Relaxed surfaces of Mo2B (I4/mcm)

Miller indices refer to the conventional cell with roughly a = 5.5 Å, c = 4.7 Å. A slab's termination, or an adsorbate's site, needn't be the most stable one. Unless it was free, the lattice is the bulk crystal's, which may come from another functional.

A (001) slab with O added as an adsorbate (B16Mo32O), relaxed in RPBE with the first 24 atoms held:
49
Lattice="5.575 5.575 0 -5.575 5.575 0 0 0 22.9582" pbc="T T F"
B 0 0 6.554
B -2.787 2.787 6.554
B 2.787 2.787 6.554
B 0 5.575 6.554
Mo 0.937 1.85 7.256
Mo -0.937 3.725 7.256
Mo -3.725 4.638 7.256
Mo 1.85 4.638 7.256
Mo -1.85 6.512 7.256
Mo 3.725 6.512 7.256
Mo 0.937 7.425 7.256
Mo -0.937 9.3 7.256
B 0 0 8.434
B -2.787 2.787 8.434
B 2.787 2.787 8.434
B 0 5.575 8.434
Mo -0.945 1.842 9.631
Mo 0.945 3.733 9.631
Mo -1.842 4.63 9.631
Mo 3.733 4.63 9.631
Mo -3.733 6.52 9.631
Mo 1.842 6.52 9.631
Mo -0.945 7.417 9.631
Mo 0.945 9.308 9.631
B 2.781 8.359 10.837
B -0.004 11.143 10.837
B 2.778 2.794 10.861
B 0.006 5.566 10.861
Mo 0.945 1.819 12.035
Mo -0.969 3.732 12.035
Mo -3.745 4.617 12.043
Mo -1.833 6.529 12.017
Mo 0.954 7.415 12.021
Mo -0.947 9.316 12.021
Mo 1.834 4.621 12.059
Mo 3.736 6.523 12.069
B -0.011 5.565 13.234
B -2.797 8.351 13.234
B 5.558 5.57 13.329
B 2.783 8.345 13.329
Mo -0.876 1.912 14.347
Mo -1.858 4.653 14.333
Mo -3.709 6.504 14.333
Mo -0.936 7.426 14.295
Mo 0.934 3.721 14.378
Mo 3.76 4.532 14.393
Mo 1.744 6.547 14.393
Mo 0.965 9.328 14.351
O 2.116 4.904 15.566
